Relaxed point defects in Ru4SeS7 (Pm)

Each is one defect in a periodic cell, named by the atoms that it adds and removes. Nearby atoms may have rearranged, and its site needn't be the most stable one. Unless it was free, the lattice is the bulk crystal's, which may come from another functional.

One Ru vacancy (Ru23S42Se6, charge +2), loosely relaxed in r2SCAN:
71
Lattice="-4.6349 7.2033 -5.7206 -4.6349 -7.2033 -5.7206 -4.5654 0 11.3609" pbc="T T T"
Se -8.387 0.006 -9.396
S -10.184 -0.002 -7.953
S -7.854 -1.811 -6.437
S -7.856 1.815 -6.438
Ru -9.257 -0.006 -5.801
Ru -4.636 -3.696 -5.716
Ru -4.626 3.692 -5.711
S -6.031 -1.805 -5.074
S -6.022 1.796 -5.069
S -6.122 -5.302 -5.035
S -6.115 5.243 -5.002
S -8.332 -3.594 -3.556
Se -8.325 0.002 -3.59
S -8.338 3.583 -3.553
S -3.705 -3.623 -3.529
Se -3.719 0.003 -3.544
S -3.697 3.614 -3.52
Ru -6.912 -5.356 -2.879
Ru -6.907 -1.834 -2.873
Ru -6.899 1.837 -2.88
Ru -6.915 5.362 -2.878
Ru -2.3 -1.833 -2.835
S -5.497 -3.599 -2.202
S -10.177 -0.009 -2.226
S -5.577 -0.003 -2.185
S -5.5 3.6 -2.191
S -7.822 -5.407 -0.714
S -7.828 -1.809 -0.721
S -3.225 -1.817 -0.682
S -7.828 1.816 -0.723
S -3.21 1.821 -0.672
S -7.826 5.407 -0.706
Ru -9.24 -0.002 -0.11
Ru -9.2 -3.62 -0.046
Ru -4.621 -3.618 -0.028
Ru -4.646 0.002 -0.048
Ru -9.201 3.618 -0.049
Ru -4.618 3.617 -0.033
S -6.013 -5.414 0.623
S -10.616 -1.824 0.581
S -6.006 -1.81 0.636
S -10.605 1.819 0.592
S -6.006 1.805 0.634
S -6.017 5.411 0.626
S -8.284 -3.608 2.122
Se -8.311 0.002 2.112
S -8.287 3.6 2.135
Se -3.709 0.009 2.156
Ru -6.879 -5.367 2.83
Ru -11.511 -1.819 2.775
Ru -6.9 -1.839 2.825
Ru -11.498 1.825 2.77
Ru -6.887 1.834 2.819
Ru -6.882 5.36 2.829
S -10.088 -3.611 3.454
S -5.447 -3.586 3.484
S -10.179 -0.004 3.46
S -5.564 -0.007 3.517
S -10.08 3.617 3.463
S -5.45 3.595 3.486
S -7.701 -5.24 4.946
S -7.821 -1.812 4.977
S -7.809 1.817 4.98
S -7.696 5.292 4.972
Ru -9.225 -0.001 5.595
Ru -4.629 0.007 5.639
S -5.986 -1.811 6.344
S -5.984 1.808 6.343
Se -3.713 -0.002 7.892
Ru -6.852 1.827 8.518
S -5.541 -0.005 9.253

One Ru vacancy (Ru23S42Se6, charge +4), loosely relaxed in r2SCAN:
71
Lattice="-4.6349 7.2033 -5.7206 -4.6349 -7.2033 -5.7206 -4.5654 0 11.3609" pbc="T T T"
Se -8.362 0.044 -9.254
S -10.235 0.043 -7.896
S -7.854 -1.813 -6.395
S -7.806 1.794 -6.404
Ru -4.665 -7.062 -5.751
Ru -4.665 -0.15 -5.758
Ru -9.281 0.017 -5.784
Ru -4.628 3.598 -5.71
S -6.115 -5.441 -5.064
S -6.125 -1.827 -5.094
S -6.014 1.781 -5.067
S -6.005 5.418 -5.058
S -8.444 -3.601 -3.604
Se -8.308 -0.044 -3.573
S -8.288 3.599 -3.554
S -3.634 -3.6 -3.531
Se -3.731 -0.054 -3.542
S -3.719 3.602 -3.526
Ru -6.898 -5.159 -2.881
Ru -6.914 -2.043 -2.875
Ru -6.891 1.797 -2.871
Ru -6.903 5.406 -2.872
Ru -2.315 1.831 -2.849
S -5.326 -3.6 -2.166
S -5.601 -0.055 -2.185
S -10.173 -0.033 -2.221
S -5.495 3.604 -2.2
S -7.825 -5.336 -0.705
S -7.825 -1.872 -0.705
S -3.168 -1.793 -0.676
S -7.834 1.799 -0.723
S -3.228 1.819 -0.693
S -7.834 5.404 -0.717
Ru -9.247 -3.598 -0.056
Ru -9.237 -0.034 -0.102
Ru -4.645 -0.019 -0.066
Ru -9.214 3.6 -0.07
Ru -4.562 -3.605 -0.013
Ru -4.636 3.598 -0.005
S -5.995 -5.375 0.645
S -10.647 -1.8 0.61
S -5.991 -1.822 0.646
S -10.616 1.79 0.583
S -6.036 1.787 0.62
S -6.037 5.408 0.626
Se -8.308 -0.015 2.104
Se -3.676 0.046 2.148
S -8.305 3.596 2.131
S -8.334 -3.611 2.167
Ru -6.858 -5.373 2.826
Ru -11.503 -1.841 2.791
Ru -6.872 -1.837 2.827
Ru -11.476 1.836 2.808
Ru -6.904 1.821 2.823
Ru -6.909 5.375 2.822
S -10.099 -3.607 3.446
S -5.437 -3.607 3.487
S -10.164 -0.043 3.461
S -5.531 0.028 3.5
S -10.058 3.6 3.468
S -5.543 3.599 3.527
S -7.714 -1.675 4.923
S -7.706 -5.451 4.961
S -7.832 1.799 4.98
S -7.819 5.409 4.991
Ru -4.604 0.025 5.62
S -5.96 -1.804 6.33
S -6.007 1.789 6.331
Se -3.67 0.019 7.838
Ru -6.831 -1.829 8.529
S -5.523 0.043 9.193

One Ru vacancy (Ru23S42Se6, charge +1, atomic moments summing to 0.9 μB), loosely relaxed in r2SCAN:
71
Lattice="-4.6349 7.2033 -5.7206 -4.6349 -7.2033 -5.7206 -4.5654 0 11.3609" pbc="T T T"
Se -8.387 -0.005 -9.39
S -10.191 0.004 -7.956
S -7.864 -1.812 -6.438
S -7.858 1.821 -6.436
Ru -9.255 -0.001 -5.812
Ru -4.636 -3.662 -5.718
S -6.033 -1.811 -5.076
S -6.021 1.799 -5.071
S -6.103 -5.338 -5.046
S -6.11 5.265 -5.013
S -8.327 -3.594 -3.562
Se -8.328 0.001 -3.593
S -8.338 3.592 -3.554
S -3.71 -3.617 -3.536
Se -3.718 -0.003 -3.543
S -3.697 3.613 -3.526
Ru -6.926 -5.354 -2.875
Ru -6.909 -1.833 -2.877
Ru -6.911 1.839 -2.882
Ru -6.915 5.364 -2.875
S -5.504 -3.6 -2.205
S -10.18 0 -2.222
S -5.584 0.001 -2.187
S -5.503 3.597 -2.195
S -7.823 -5.403 -0.711
S -7.832 -1.809 -0.724
S -3.218 -1.823 -0.683
S -7.83 1.815 -0.721
S -3.204 1.834 -0.664
S -7.824 5.405 -0.708
Ru -9.24 0.001 -0.105
Ru -4.634 -0.001 -0.057
Ru -9.2 -3.619 -0.044
Ru -4.627 -3.611 -0.033
Ru -9.201 3.617 -0.046
Ru -4.631 3.612 -0.032
S -6.009 -5.416 0.625
S -10.618 -1.827 0.579
S -6.004 -1.801 0.632
S -10.613 1.822 0.585
S -6.002 1.795 0.636
S -6.013 5.418 0.626
S -8.279 -3.603 2.127
Se -8.308 -0.001 2.116
S -8.282 3.603 2.135
Se -3.707 0.009 2.154
Ru -6.876 -5.364 2.821
Ru -11.504 -1.824 2.775
Ru -6.883 -1.836 2.822
Ru -11.503 1.828 2.77
Ru -6.887 1.837 2.822
Ru -6.871 5.361 2.83
S -10.086 -3.614 3.461
S -5.453 -3.596 3.489
S -10.182 -0.001 3.463
S -5.564 -0.003 3.524
S -10.08 3.61 3.465
S -5.45 3.594 3.489
S -7.717 -5.284 4.967
S -7.814 -1.818 4.974
S -7.812 1.823 4.983
S -7.705 5.312 4.98
Ru -9.222 -0.003 5.597
Ru -4.622 0.005 5.646
Ru -9.193 3.677 5.647
S -5.984 -1.808 6.34
S -5.98 1.805 6.346
Se -3.707 -0.004 7.899
Ru -6.864 -1.839 8.521
Ru -6.857 1.824 8.518
S -5.54 -0.009 9.249

One Ru vacancy (Ru23S42Se6, charge +3, atomic moments summing to 0.9 μB), loosely relaxed in r2SCAN:
71
Lattice="-4.6349 7.2033 -5.7206 -4.6349 -7.2033 -5.7206 -4.5654 0 11.3609" pbc="T T T"
Se -8.362 0.036 -9.257
S -10.235 0.038 -7.899
S -7.844 -1.806 -6.387
S -7.812 1.79 -6.405
Ru -4.666 -7.076 -5.753
Ru -9.289 0.009 -5.785
Ru -4.629 3.598 -5.712
S -6.108 -5.424 -5.072
S -6.107 -1.836 -5.095
S -6.018 1.78 -5.065
S -6.01 5.417 -5.056
S -8.43 -3.6 -3.608
Se -8.31 -0.041 -3.578
S -8.295 3.6 -3.552
S -3.65 -3.608 -3.526
Se -3.733 -0.042 -3.549
S -3.712 3.594 -3.532
Ru -6.906 -5.181 -2.885
Ru -6.916 -2.015 -2.881
Ru -6.897 1.803 -2.871
Ru -6.906 5.401 -2.87
S -5.338 -3.601 -2.168
S -10.174 -0.028 -2.219
S -5.6 -0.048 -2.189
S -5.494 3.604 -2.204
S -7.83 -5.339 -0.703
S -7.816 -1.871 -0.707
S -3.178 -1.793 -0.679
S -7.834 1.803 -0.722
S -3.225 1.815 -0.691
S -7.837 5.404 -0.715
Ru -9.244 -3.594 -0.055
Ru -9.234 -0.031 -0.101
Ru -4.648 -0.012 -0.066
Ru -9.208 3.598 -0.06
Ru -4.558 -3.608 -0.01
Ru -4.635 3.602 -0.015
S -5.997 -5.373 0.645
S -10.642 -1.796 0.616
S -5.986 -1.828 0.64
S -10.619 1.789 0.582
S -6.031 1.791 0.622
S -6.036 5.401 0.632
Se -8.299 -0.014 2.108
Se -3.678 0.044 2.147
S -8.306 3.598 2.138
S -8.33 -3.603 2.166
Ru -6.858 -5.377 2.826
Ru -11.502 -1.847 2.79
Ru -6.86 -1.831 2.826
Ru -11.48 1.833 2.811
Ru -6.896 1.829 2.822
Ru -6.906 5.373 2.827
S -10.089 -3.61 3.446
S -5.446 -3.606 3.496
S -10.163 -0.042 3.46
S -5.535 0.024 3.502
S -10.07 3.602 3.471
S -5.53 3.601 3.525
S -7.73 -1.72 4.941
S -7.712 -5.435 4.967
S -7.824 1.801 4.976
S -7.818 5.409 4.993
Ru -9.231 -0.118 5.596
Ru -4.601 0.023 5.623
S -5.971 -1.798 6.318
S -6 1.792 6.331
Se -3.669 0.016 7.839
Ru -6.848 -1.831 8.529
Ru -6.87 1.83 8.505
S -5.526 0.03 9.193

One Ru vacancy (Ru23S42Se6, charge -1, atomic moments summing to 0.9 μB), loosely relaxed in r2SCAN:
71
Lattice="-4.6349 7.2033 -5.7206 -4.6349 -7.2033 -5.7206 -4.5654 0 11.3609" pbc="T T T"
Se -8.399 0.002 -9.388
S -10.187 0.001 -7.952
S -7.871 -1.806 -6.435
S -7.865 1.812 -6.433
Ru -9.263 0.001 -5.798
Ru -4.634 -3.611 -5.717
S -6.073 -5.377 -5.066
S -6.032 -1.813 -5.068
S -6.031 1.803 -5.066
S -6.078 5.342 -5.059
S -8.316 -3.596 -3.56
Se -8.332 -0.001 -3.582
S -8.319 3.597 -3.557
S -3.703 -3.604 -3.54
Se -3.708 -0.001 -3.548
S -3.699 3.605 -3.539
Ru -6.924 -5.351 -2.877
Ru -6.905 -1.829 -2.873
Ru -6.912 1.83 -2.873
Ru -6.915 5.354 -2.872
S -5.504 -3.601 -2.202
S -10.2 0 -2.218
S -5.576 0 -2.181
S -5.502 3.596 -2.197
S -7.826 -5.4 -0.715
S -7.837 -1.814 -0.723
S -3.198 -1.827 -0.667
S -7.835 1.82 -0.719
S -3.191 1.838 -0.656
S -7.829 5.403 -0.716
Ru -9.236 0 -0.113
Ru -9.206 -3.614 -0.047
Ru -4.62 -3.61 -0.03
Ru -4.635 -0.002 -0.047
Ru -9.207 3.612 -0.047
Ru -4.623 3.611 -0.027
S -6.008 -5.412 0.632
S -10.634 -1.831 0.569
S -5.997 -1.807 0.633
S -10.629 1.821 0.574
S -5.994 1.798 0.636
S -6.014 5.411 0.63
S -8.28 -3.599 2.129
Se -8.313 0 2.11
S -8.279 3.602 2.131
Se -3.685 0 2.151
Ru -6.881 -5.358 2.822
Ru -11.514 -1.821 2.783
Ru -6.882 -1.829 2.82
Ru -11.513 1.822 2.78
Ru -6.888 1.831 2.819
Ru -6.873 5.357 2.828
S -10.089 -3.599 3.469
S -5.464 -3.6 3.488
S -10.19 -0.002 3.468
S -5.558 0 3.512
S -10.085 3.595 3.467
S -5.464 3.598 3.49
S -7.743 -5.343 4.998
S -7.81 -1.816 4.974
S -7.809 1.822 4.975
S -7.744 5.359 4.999
Ru -9.227 -0.001 5.599
Ru -4.613 -0.001 5.636
Ru -9.195 3.61 5.642
S -5.977 -1.804 6.337
S -5.971 1.796 6.341
Se -3.709 -0.003 7.896
Ru -6.853 -1.835 8.513
Ru -6.853 1.832 8.511
S -5.536 -0.003 9.246

One Se vacancy (Ru24S42Se5, charge -2, atomic moments summing to 1.5 μB), relaxed in r2SCAN:
71
Lattice="-4.6349 7.2033 -5.7206 -4.6349 -7.2033 -5.7206 -4.5654 0 11.3609" pbc="T T T"
S -10.012 0.001 -8.077
S -7.875 -1.794 -6.431
S -7.874 1.803 -6.429
Ru -9.259 0 -5.792
Ru -4.666 0.001 -5.758
Ru -4.634 -3.597 -5.717
Ru -4.637 3.598 -5.717
S -5.981 -5.416 -5.024
S -6.024 -1.812 -5.048
S -6.023 1.803 -5.048
S -5.985 5.41 -5.03
S -8.302 -3.607 -3.558
Se -8.331 0 -3.589
Se -3.709 0.001 -3.551
S -8.298 3.61 -3.561
S -3.702 -3.634 -3.54
S -3.703 3.637 -3.54
Ru -6.904 -5.365 -2.873
Ru -6.906 -1.832 -2.866
Ru -6.906 1.831 -2.868
Ru -6.906 5.364 -2.878
S -5.509 -3.608 -2.193
S -10.202 -0.002 -2.203
S -5.585 -0.002 -2.181
S -5.507 3.606 -2.194
S -7.825 -5.399 -0.737
S -7.839 -1.808 -0.72
S -3.23 -1.818 -0.692
S -7.838 1.814 -0.72
S -3.23 1.828 -0.695
S -7.826 5.404 -0.736
Ru -9.243 -0.001 -0.085
Ru -4.638 0.001 -0.065
Ru -0.067 0.001 -0.07
Ru -9.212 -3.603 -0.044
Ru -4.605 -3.606 -0.026
Ru -9.212 3.599 -0.044
Ru -4.608 3.609 -0.029
S -6.001 -5.419 0.629
S -10.61 -1.792 0.64
S -5.994 -1.813 0.642
S -10.611 1.779 0.641
S -5.993 1.806 0.639
S -5.999 5.411 0.629
S -8.28 -3.601 2.128
Se -8.303 0.002 2.122
Se -3.658 0.002 2.142
S -8.278 3.603 2.126
Ru -6.897 -5.371 2.821
Ru -11.468 -1.808 2.823
Ru -6.883 -1.834 2.822
Ru -11.472 1.805 2.82
Ru -6.884 1.837 2.82
Ru -6.894 5.375 2.822
S -10.129 -3.572 3.481
S -5.485 -3.615 3.504
S -10.218 -0.002 3.483
S -5.554 -0.002 3.502
S -10.132 3.567 3.483
S -5.483 3.613 3.503
S -7.849 -5.41 4.974
S -7.821 -1.808 4.968
S -7.818 1.817 4.969
S -7.85 5.421 4.974
Ru -4.616 -0.002 5.625
S -5.972 -1.817 6.336
S -5.97 1.807 6.335
Se -3.676 0.001 7.829
Ru -6.864 -1.853 8.518
Ru -6.867 1.854 8.515
S -5.552 -0.002 9.237

One Se vacancy (Ru24S42Se5, charge -4), loosely relaxed in r2SCAN:
71
Lattice="-4.6349 7.2033 -5.7206 -4.6349 -7.2033 -5.7206 -4.5654 0 11.3609" pbc="T T T"
S -10.072 0.003 -8.024
S -7.912 -1.786 -6.466
S -7.909 1.798 -6.461
Ru -9.271 0.002 -5.781
S -5.907 -5.443 -4.975
S -5.996 -1.816 -5.034
S -5.996 1.808 -5.034
S -5.916 5.433 -4.989
S -8.289 -3.603 -3.572
S -3.677 -3.638 -3.554
Se -8.322 -0.002 -3.588
Se -3.703 0 -3.562
S -8.288 3.609 -3.577
S -3.684 3.643 -3.552
Ru -6.916 -5.366 -2.856
Ru -6.898 -1.836 -2.864
Ru -6.904 1.832 -2.865
Ru -2.31 1.852 -2.851
Ru -6.915 5.368 -2.865
S -5.518 -3.612 -2.19
S -10.207 0.001 -2.196
S -5.59 -0.002 -2.176
S -5.515 3.608 -2.192
S -7.844 -5.395 -0.743
S -7.849 -1.812 -0.729
S -3.248 -1.824 -0.706
S -7.847 1.819 -0.727
S -3.252 1.839 -0.709
S -7.847 5.397 -0.747
Ru -9.227 -0.002 -0.085
Ru -4.641 0.003 -0.07
Ru -0.069 0 -0.085
Ru -9.219 -3.605 -0.045
Ru -4.623 -3.606 -0.033
Ru -9.219 3.599 -0.045
Ru -4.628 3.615 -0.036
S -5.995 -5.421 0.637
S -5.985 -1.809 0.648
S -5.981 1.803 0.648
S -5.996 5.415 0.638
S -10.592 -1.789 0.663
S -10.588 1.773 0.665
S -8.277 -3.603 2.121
Se -8.296 0.001 2.119
Se -3.652 0.002 2.134
S -8.271 3.611 2.119
Ru -6.899 -5.369 2.808
Ru -11.452 -1.811 2.822
Ru -6.882 -1.836 2.819
Ru -11.463 1.804 2.819
Ru -6.886 1.839 2.818
Ru -6.89 5.375 2.815
S -10.14 -3.588 3.498
S -5.495 -3.621 3.505
S -10.231 -0.002 3.482
S -5.563 -0.002 3.502
S -10.137 3.575 3.495
S -5.492 3.616 3.505
S -7.867 -5.412 4.956
S -7.835 -1.808 4.955
S -7.828 1.819 4.958
S -7.861 5.426 4.96
Ru -9.192 -3.596 5.647
Ru -9.224 0.001 5.596
Ru -4.612 -0.004 5.621
Ru -9.193 3.598 5.647
S -5.965 -1.815 6.342
S -5.962 1.802 6.342
Se -3.67 0 7.816
Ru -6.866 -1.852 8.512
S -5.557 -0.003 9.243

One Se vacancy (Ru24S42Se5, charge -6), loosely relaxed in r2SCAN:
71
Lattice="-4.6349 7.2033 -5.7206 -4.6349 -7.2033 -5.7206 -4.5654 0 11.3609" pbc="T T T"
S -10.1 0.008 -8.014
S -7.96 -1.782 -6.513
S -7.959 1.788 -6.502
Ru -9.289 0 -5.782
S -5.979 -1.821 -5.011
S -5.972 1.801 -5.012
S -5.896 5.435 -4.979
S -5.841 -5.448 -4.925
S -8.292 -3.599 -3.587
S -3.663 -3.632 -3.555
Se -8.321 -0.008 -3.597
Se -3.693 0.008 -3.563
S -8.273 3.602 -3.592
S -3.664 3.637 -3.563
Ru -6.902 -1.837 -2.853
Ru -6.899 1.822 -2.859
Ru -6.922 5.371 -2.867
Ru -6.918 -5.367 -2.849
S -5.528 -3.605 -2.18
S -10.208 -0.008 -2.181
S -5.599 -0.009 -2.17
S -5.529 3.606 -2.193
S -7.862 -5.391 -0.756
S -7.863 5.4 -0.758
S -7.872 -1.811 -0.731
S -3.262 -1.818 -0.718
S -7.863 1.816 -0.736
S -3.273 1.841 -0.723
Ru -9.208 -0.005 -0.061
Ru -4.652 0.004 -0.075
Ru -0.083 0.003 -0.104
Ru -4.652 3.618 -0.056
Ru -9.207 -3.604 -0.038
Ru -4.622 -3.612 -0.03
Ru -9.211 3.6 -0.044
S -5.981 -5.422 0.648
S -5.99 5.42 0.636
S -10.56 -1.788 0.716
S -5.963 -1.817 0.666
S -10.562 1.767 0.697
S -5.976 1.804 0.651
S -8.253 -3.619 2.114
Se -8.29 0.005 2.13
Se -3.647 0.012 2.12
S -8.262 3.616 2.109
Ru -6.889 -5.371 2.799
Ru -6.884 -1.835 2.822
Ru -11.446 1.825 2.825
Ru -6.884 1.844 2.819
Ru -6.898 5.383 2.794
Ru -11.445 -1.846 2.85
S -10.132 -3.593 3.514
S -5.499 -3.621 3.511
S -10.246 -0.005 3.504
S -5.572 -0.003 3.503
S -10.141 3.577 3.506
S -5.498 3.627 3.509
S -7.887 -5.415 4.92
S -7.85 -1.808 4.949
S -7.842 1.825 4.948
S -7.899 5.443 4.915
Ru -9.208 -0.003 5.609
Ru -4.622 0 5.608
Ru -9.197 3.599 5.635
Ru -9.18 -3.595 5.659
S -5.953 -1.818 6.346
S -5.939 1.808 6.352
Se -3.665 0.005 7.8
Ru -6.866 -1.846 8.51
Ru -6.859 1.846 8.504
S -5.566 -0.006 9.235

One Se vacancy (Ru24S42Se5, charge -1, atomic moments summing to 0.8 μB), loosely relaxed in r2SCAN:
71
Lattice="-4.6349 7.2033 -5.7206 -4.6349 -7.2033 -5.7206 -4.5654 0 11.3609" pbc="T T T"
Ru -6.937 -1.801 -8.558
Ru -6.937 1.8 -8.561
S -9.999 0.001 -8.083
S -7.867 -1.801 -6.423
S -7.868 1.81 -6.422
Ru -9.255 -0.001 -5.795
Ru -4.671 0 -5.762
Ru -4.636 -3.591 -5.722
Ru -4.639 3.591 -5.721
S -6.034 -1.807 -5.052
S -6.034 1.799 -5.054
S -6.001 -5.401 -5.039
S -6.001 5.395 -5.039
S -8.301 -3.61 -3.557
Se -8.333 0.002 -3.592
S -8.298 3.612 -3.557
S -3.708 -3.618 -3.543
Se -3.704 0.003 -3.547
S -3.709 3.618 -3.542
Ru -6.892 -5.364 -2.877
Ru -6.909 -1.83 -2.866
Ru -6.907 1.83 -2.867
Ru -6.895 5.365 -2.879
S -5.507 -3.603 -2.193
S -10.202 -0.002 -2.214
S -5.579 -0.003 -2.182
S -5.505 3.603 -2.196
S -7.818 -5.397 -0.731
S -7.839 -1.806 -0.718
S -3.224 -1.819 -0.683
S -7.837 1.813 -0.719
S -3.222 1.827 -0.686
S -7.82 5.404 -0.731
Ru -9.216 -3.6 -0.051
Ru -9.254 0 -0.094
Ru -4.632 0 -0.06
Ru -9.216 3.599 -0.051
Ru -4.605 -3.603 -0.022
Ru -0.028 0 -0.019
Ru -4.605 3.605 -0.024
S -6.004 -5.419 0.623
S -10.63 -1.79 0.613
S -5.997 -1.808 0.64
S -10.63 1.78 0.615
S -5.995 1.802 0.637
S -6.002 5.41 0.625
S -8.288 -3.592 2.126
Se -8.312 0.002 2.12
Se -3.658 0.002 2.148
S -8.285 3.593 2.125
Ru -6.898 -5.37 2.821
Ru -6.888 -1.833 2.822
Ru -6.886 1.834 2.819
Ru -6.896 5.37 2.825
S -5.481 -3.61 3.497
S -10.136 -3.547 3.473
S -10.222 -0.002 3.477
S -5.55 -0.003 3.503
S -10.138 3.547 3.476
S -5.479 3.607 3.496
S -7.819 -5.389 4.982
S -7.815 -1.801 4.973
S -7.814 1.81 4.97
S -7.819 5.397 4.985
Ru -4.618 -0.001 5.632
S -5.973 -1.817 6.336
S -5.972 1.807 6.334
Se -3.679 0.001 7.845
Ru -6.851 -1.854 8.532
Ru -6.848 1.857 8.53
S -5.533 -0.004 9.278

One Se vacancy (Ru24S42Se5, charge -3, atomic moments summing to 0.7 μB), loosely relaxed in r2SCAN:
71
Lattice="-4.6349 7.2033 -5.7206 -4.6349 -7.2033 -5.7206 -4.5654 0 11.3609" pbc="T T T"
S -10.056 0.001 -8.03
S -7.892 -1.792 -6.448
S -7.892 1.802 -6.448
Ru -9.269 0.002 -5.783
Ru -4.635 -3.593 -5.718
Ru -4.637 3.594 -5.716
S -5.925 -5.437 -4.989
S -6.018 -1.81 -5.047
S -6.018 1.802 -5.049
S -5.928 5.431 -4.996
S -8.291 -3.611 -3.573
S -3.694 -3.636 -3.553
Se -8.326 0.003 -3.591
Se -3.71 0.003 -3.558
S -8.292 3.612 -3.573
S -3.699 3.635 -3.552
Ru -6.904 -5.364 -2.862
Ru -6.91 -1.833 -2.867
Ru -6.906 1.834 -2.869
Ru -6.91 5.368 -2.866
Ru -2.308 -1.852 -2.847
Ru -2.307 1.855 -2.849
S -5.516 -3.605 -2.194
S -10.202 -0.003 -2.201
S -5.59 -0.003 -2.18
S -5.513 3.608 -2.196
S -7.83 -5.397 -0.739
S -7.844 -1.813 -0.724
S -3.24 -1.824 -0.698
S -7.843 1.819 -0.725
S -3.24 1.836 -0.703
S -7.836 5.397 -0.739
Ru -9.237 -0.002 -0.088
Ru -4.637 0.002 -0.07
Ru -9.217 -3.606 -0.042
Ru -4.62 -3.607 -0.031
Ru -9.219 3.601 -0.043
Ru -4.621 3.612 -0.034
S -6.001 -5.421 0.636
S -10.611 -1.792 0.631
S -5.99 -1.807 0.645
S -10.609 1.777 0.634
S -5.987 1.801 0.642
S -5.999 5.414 0.64
S -8.278 -3.601 2.126
Se -8.3 0.004 2.12
Se -3.654 0.005 2.137
S -8.274 3.601 2.125
Ru -6.891 -5.37 2.82
Ru -11.475 -1.804 2.809
Ru -6.882 -1.833 2.823
Ru -11.475 1.799 2.805
Ru -6.879 1.836 2.821
Ru -6.89 5.371 2.825
S -10.139 -3.576 3.483
S -5.486 -3.615 3.504
S -10.23 -0.004 3.474
S -5.554 -0.004 3.506
S -10.137 3.572 3.484
S -5.484 3.613 3.504
S -7.842 -5.406 4.977
S -7.829 -1.809 4.962
S -7.824 1.818 4.962
S -7.838 5.417 4.983
Ru -9.229 0.001 5.593
Ru -4.606 -0.004 5.628
S -5.969 -1.812 6.341
S -5.965 1.801 6.339
Se -3.671 0 7.832
S -5.551 -0.004 9.254
Ru -4.612 -0.001 11.296

One Se vacancy (Ru24S42Se5, charge -5, atomic moments summing to 0.8 μB), loosely relaxed in r2SCAN:
71
Lattice="-4.6349 7.2033 -5.7206 -4.6349 -7.2033 -5.7206 -4.5654 0 11.3609" pbc="T T T"
S -10.083 0.003 -8.023
S -7.931 -1.784 -6.482
S -7.933 1.791 -6.484
Ru -9.281 -0.001 -5.783
Ru -4.632 3.599 -5.718
S -5.88 -5.446 -4.955
S -5.99 -1.819 -5.022
S -5.988 1.806 -5.026
S -5.911 5.434 -4.986
S -8.292 -3.604 -3.578
S -3.67 -3.637 -3.556
Se -8.323 -0.002 -3.593
Se -3.702 0.006 -3.564
S -8.282 3.603 -3.585
S -3.675 3.641 -3.557
Ru -6.914 -5.366 -2.853
Ru -6.903 -1.837 -2.859
Ru -6.899 1.828 -2.862
Ru -6.92 5.368 -2.867
S -5.523 -3.607 -2.187
S -10.207 -0.004 -2.186
S -5.596 -0.007 -2.173
S -5.521 3.609 -2.192
S -7.85 -5.393 -0.751
S -7.852 5.397 -0.752
S -7.858 -1.813 -0.728
S -3.258 -1.823 -0.714
S -7.853 1.819 -0.731
S -3.263 1.842 -0.717
Ru -9.212 -0.005 -0.07
Ru -4.644 0.004 -0.073
Ru -0.081 0 -0.096
Ru -9.209 -3.607 -0.038
Ru -4.624 -3.611 -0.034
Ru -9.214 3.601 -0.043
Ru -4.641 3.617 -0.044
S -5.988 -5.423 0.643
S -5.98 1.804 0.647
S -5.995 5.418 0.639
S -10.571 -1.79 0.691
S -5.975 -1.813 0.656
S -10.571 1.768 0.682
S -8.261 -3.611 2.119
Se -8.291 0.004 2.127
Se -3.649 0.007 2.127
S -8.265 3.611 2.115
Ru -6.893 -5.37 2.803
Ru -11.449 -1.827 2.839
Ru -6.881 -1.835 2.823
Ru -11.447 1.82 2.822
Ru -6.88 1.84 2.82
Ru -6.896 5.378 2.805
S -10.136 -3.589 3.505
S -5.495 -3.622 3.509
S -10.238 -0.003 3.492
S -5.564 -0.003 3.506
S -10.137 3.581 3.5
S -5.494 3.623 3.509
S -7.883 -5.414 4.933
S -7.886 5.435 4.936
S -7.842 -1.807 4.954
S -7.835 1.823 4.954
Ru -9.221 0 5.6
Ru -4.611 -0.002 5.617
Ru -9.189 -3.595 5.652
S -5.96 -1.814 6.343
S -5.951 1.804 6.345
Se -3.669 0.002 7.812
Ru -6.871 -1.848 8.508
Ru -6.867 1.85 8.505
S -5.566 -0.005 9.238

One S vacancy (Ru24S41Se6, charge +2), loosely relaxed in r2SCAN:
71
Lattice="-4.6349 7.2033 -5.7206 -4.6349 -7.2033 -5.7206 -4.5654 0 11.3609" pbc="T T T"
Se -8.324 0.027 -9.271
S -10.212 0.001 -7.9
S -7.844 -1.8 -6.416
S -7.845 1.842 -6.423
Ru -9.274 -0.009 -5.782
Ru -4.599 3.602 -5.611
S -6.016 -5.408 -5.073
S -6.015 -1.803 -5.072
S -6.018 1.788 -5.038
S -6.019 5.404 -5.033
S -8.259 -3.605 -3.59
S -3.686 -3.603 -3.554
Se -8.333 -0.02 -3.579
S -8.318 3.603 -3.562
Se -3.693 -0.026 -3.548
S -3.68 3.6 -3.547
Ru -6.892 -5.376 -2.88
Ru -6.892 -1.832 -2.877
Ru -6.916 1.828 -2.869
Ru -6.916 5.375 -2.864
S -5.485 -3.605 -2.204
S -10.221 -0.064 -2.213
S -5.58 -0.006 -2.182
S -5.503 3.602 -2.204
S -7.792 -5.404 -0.711
S -7.796 -1.79 -0.711
S -3.213 -1.833 -0.706
S -7.843 1.838 -0.72
S -3.208 1.81 -0.698
S -7.846 5.373 -0.719
Ru -9.172 -3.602 -0.05
Ru -9.251 0.002 -0.088
Ru -4.634 0.005 -0.066
Ru -9.253 3.602 -0.051
Ru -4.598 -3.6 -0.027
Ru -4.596 3.601 -0.038
S -5.991 -5.411 0.632
S -10.585 -1.814 0.613
S -5.994 -1.797 0.63
S -10.652 1.787 0.574
S -6.019 1.855 0.627
S -6.024 5.334 0.632
S -8.268 -3.601 2.135
Se -3.698 0.02 2.138
Se -8.273 0.06 2.116
S -8.643 3.597 2.242
Ru -6.884 -5.404 2.814
Ru -11.486 -1.813 2.781
Ru -6.879 -1.799 2.814
Ru -11.515 1.846 2.757
Ru -6.914 2.066 2.829
Ru -6.909 5.14 2.839
S -10.078 -3.603 3.461
S -5.475 -3.604 3.497
S -10.154 0.041 3.478
S -5.581 0.056 3.507
S -5.368 3.6 3.547
S -7.811 -5.395 4.96
S -7.81 -1.802 4.959
S -7.795 1.867 5.019
S -7.796 5.342 5.023
Ru -9.193 -3.603 5.633
Ru -9.211 0.003 5.599
Ru -4.615 -0.002 5.63
S -6.016 -1.797 6.293
S -5.948 1.806 6.333
Se -3.642 -0.06 7.837
Ru -6.88 -1.846 8.476
Ru -6.849 1.812 8.499
S -5.52 -0.048 9.2
Ru -4.579 -0.006 11.324
